Relaxed surfaces of SP2Be4 (R-3m)

Miller indices refer to the conventional cell with roughly a = 3.6 Å, c = 27.7 Å. A slab's termination, or an adsorbate's site, needn't be the most stable one. Unless it was free, the lattice is the bulk crystal's, which may come from another functional.

A (11-23) slab (48 Be, 24 P and 12 S atoms), relaxed in r2SCAN+rVV10 with the first 34 atoms held:
84
Lattice="6.1487 0 0 -2.0496 18.4094 0 0 0 24.09" pbc="T T F"
Be 3.074 7.459 10.095
Be 2.05 16.664 10.095
S 5.124 8.52 10.303
S 4.099 17.725 10.303
Be 2.05 0.376 10.512
Be 1.025 9.581 10.512
P 2.05 2.342 10.898
P 1.025 11.547 10.898
Be 0 2.929 11.013
Be -1.025 12.134 11.013
Be 2.05 4.564 11.335
Be 1.025 13.769 11.335
P 0 5.151 11.45
P -1.025 14.356 11.45
Be 0 7.117 11.837
Be -1.025 16.322 11.837
S 2.05 8.178 12.045
S 1.025 17.383 12.045
Be 5.124 0.034 12.253
Be 4.099 9.239 12.253
P 5.124 2 12.64
P 4.099 11.205 12.64
Be 3.074 2.587 12.755
Be 2.05 11.791 12.755
Be 5.124 4.222 13.077
Be 4.099 13.427 13.077
P 3.074 4.809 13.192
P 2.05 14.013 13.192
Be 3.074 6.775 13.578
Be 2.05 15.98 13.578
S 5.124 7.836 13.787
S 4.099 17.04 13.787
Be 1.025 8.896 13.995
Be 0 18.101 13.995
S 0.078 0.082 7.03
P 2.004 3.315 7.141
P 0.971 12.209 7.174
Be 0.573 1.933 7.631
Be 0.059 4.1 7.64
Be -0.946 13.049 7.643
Be -0.416 10.833 7.828
P -1.062 15.07 7.781
P -0.071 6.134 7.88
Be -0.735 17.142 7.943
Be 1.863 5.195 8.042
Be 0.869 14.156 8.015
Be 0.023 8.281 8.229
Be 4.962 0.576 8.535
Be 4.121 9.697 8.726
S 2.117 8.827 8.847
S 1.037 17.998 8.848
P 5.105 2.727 9.015
Be 2.934 3.274 9.116
P 4.075 11.83 9.051
Be 1.932 12.378 9.126
Be 5.192 4.998 9.523
Be 4.202 14.135 9.522
P 2.101 14.637 9.645
P 3.115 5.476 9.707
P 2.009 1.675 14.382
P 0.974 10.924 14.445
Be -0.068 2.153 14.567
Be -1.128 11.425 14.568
Be 2.19 3.877 14.974
Be 1.143 13.183 14.964
P -1 13.731 15.039
P 0.018 4.424 15.075
S 2.038 7.562 15.242
S 0.958 16.734 15.243
Be -1.046 15.863 15.364
Be 0.162 6.575 15.555
Be 3.051 17.279 15.861
Be 3.261 1.956 16.048
Be 3.809 8.418 16.147
Be 2.206 11.405 16.075
P 5.195 1.017 16.21
P 4.137 10.491 16.309
Be 3.49 14.728 16.262
Be 5.065 3.051 16.449
Be 4.02 12.511 16.447
Be 4.551 5.218 16.459
P 3.12 3.836 16.949
P 2.104 13.351 16.916
S 5.046 7.069 17.06

A (11-23) slab (24 Be, 12 P and 6 S atoms), relaxed in r2SCAN+rVV10 with the first 16 atoms held:
42
Lattice="6.1487 0 0 -1.0248 9.2047 0 0 0 23.8815" pbc="T T F"
Be 3.074 7.459 10.095
S 5.124 8.52 10.303
Be 2.05 0.376 10.512
P 2.05 2.342 10.898
Be 0 2.929 11.013
Be 2.05 4.564 11.335
P 0 5.151 11.45
Be 0 7.117 11.837
S 2.05 8.178 12.045
Be 5.124 0.034 12.253
P 5.124 2 12.64
Be 3.074 2.587 12.755
Be 5.124 4.222 13.077
P 3.074 4.809 13.192
Be 3.074 6.775 13.578
S 5.124 7.836 13.787
S 0.062 0.029 7.017
P 2.097 3.171 7.142
Be 0.631 1.832 7.636
Be 0.135 3.929 7.638
P -0.038 5.913 7.833
Be 0.316 7.951 7.94
Be 1.922 5.044 8.035
Be 5.007 0.509 8.584
S 2.067 8.794 8.86
P 5.143 2.655 9.03
Be 2.982 3.221 9.132
Be 5.212 4.915 9.529
P 3.136 5.457 9.693
Be 1.292 8.87 14.061
P 2.04 1.67 14.426
Be -0.057 2.126 14.552
Be 2.246 3.91 14.986
P 0.09 4.455 15.036
S 2.047 7.462 15.3
Be -0.013 6.616 15.352
Be 4.166 8.098 15.837
Be 3.319 2.05 16.058
P 5.229 1.071 16.251
Be 4.601 5.411 16.271
Be 5.153 3.133 16.427
P 3.251 3.999 16.919

A (10-14) slab (16 Be, 8 P and 4 S atoms), relaxed in r2SCAN+rVV10 with the first 11 atoms held:
28
Lattice="3.55 0 0 0 9.9186 0 0 0 24.9828" pbc="T T F"
P 1.775 6.686 10.448
Be 1.775 1.408 10.592
Be 1.775 4.624 11.384
Be 0 6.565 11.628
Be 0 9.781 12.419
P 0 4.503 12.564
S 1.775 1.271 12.905
P 0 7.957 13.247
Be 0 2.678 13.392
Be 0 5.894 14.183
Be 1.775 7.836 14.427
P 0 5.61 7.449
S 1.775 8.987 7.538
Be 1.775 6.995 7.679
Be 0 3.765 8.553
Be 0 9.018 8.61
Be 1.775 5.187 8.946
Be 0 6.768 9.307
P 1.775 3.18 9.475
S 0 0.301 10.363
Be 1.775 1.025 15.117
P 1.775 5.767 15.427
S 0 2.519 15.497
Be 1.775 3.784 15.595
P 1.775 9.198 16.122
Be 0 8.592 17.132
Be 1.775 6.777 17.321
P 0 7.041 18.459

A (0 1 -1 14) slab (28 Be, 14 P and 7 S atoms), relaxed in r2SCAN+rVV10 with the first 21 atoms held:
49
Lattice="3.55 0 0 0 16.9532 0 0 0 26.5046" pbc="T T F"
Be 0 3.653 11.437
P 1.775 7.323 11.495
Be 0 8.508 11.455
S 0 1.343 11.614
P 1.775 12.316 11.734
Be 0 11.131 11.774
Be 0 15.986 11.792
Be 1.775 1.052 13.075
P 0 4.721 13.133
Be 1.775 5.906 13.093
S 1.775 15.694 13.252
Be 1.775 8.529 13.412
P 0 9.715 13.372
Be 1.775 13.384 13.429
Be 0 3.305 14.731
Be 0 15.403 14.713
P 1.775 2.119 14.771
S 0 13.093 14.89
Be 0 5.927 15.049
P 1.775 7.113 15.009
Be 0 10.782 15.067
Be 1.775 1.913 6.674
P 0 3.085 6.799
Be 0 4.987 7.154
P 1.775 0.578 8.196
Be 1.775 2.667 8.577
S 0 6.275 8.604
Be 0 16.764 8.929
Be 0 7.994 9.55
P 0 10.011 9.665
Be 1.775 5.855 9.861
P 0 14.954 10
Be 1.775 10.922 10.192
S 1.775 3.865 10.253
Be 1.775 14.017 10.428
Be 1.775 0.418 16.077
Be 1.775 3.513 16.313
S 1.775 10.57 16.252
P 0 16.435 16.505
Be 1.775 8.58 16.643
P 0 4.425 16.84
Be 0 6.441 16.954
Be 0 14.625 17.575
S 0 8.161 17.9
Be 1.775 11.768 17.928
P 1.775 13.858 18.309
Be 0 9.448 19.351
P 0 11.35 19.705
Be 1.775 12.522 19.83

A (0 1 -1 11) slab (24 Be, 12 P and 6 S atoms), relaxed in r2SCAN+rVV10 with the first 18 atoms held:
42
Lattice="3.55 0 0 1.775 14.4446 0 0 0 25.5033" pbc="T T F"
P 1.775 13.365 10.665
Be 3.55 9.55 10.82
Be 3.55 12.191 10.839
P 1.775 8.376 10.994
Be 3.55 4.724 11.353
S 3.55 2.449 11.791
Be 3.55 0.173 12.228
P 3.55 10.966 12.587
Be 1.775 7.15 12.742
Be 1.775 9.792 12.761
P 3.55 5.977 12.916
Be 1.775 2.325 13.275
S 1.775 0.049 13.713
Be 3.55 12.219 14.151
P 1.775 8.566 14.509
Be 3.55 4.751 14.664
Be 3.55 7.393 14.684
P 1.775 3.578 14.839
P 3.55 3.607 6.175
Be 3.55 5.312 7.004
Be 1.775 2.969 7.061
S 3.55 6.879 8.285
P 1.775 1.321 8.472
P 3.55 10.779 8.888
Be 3.55 8.719 9.038
Be 3.55 0.497 9.146
Be 1.775 11.739 9.304
Be 1.775 6.668 9.51
Be 1.775 2.671 9.964
S 1.775 4.721 10.229
S 1.775 12.221 15.274
Be 1.775 14.272 15.54
Be 1.775 10.275 15.993
Be 1.775 5.203 16.2
Be 1.775 2.001 16.357
Be 3.55 8.223 16.465
P 3.55 6.163 16.615
P 3.55 1.177 17.032
S 3.55 10.064 17.218
Be 1.775 13.973 18.443
Be 3.55 11.63 18.5
P 3.55 13.335 19.328
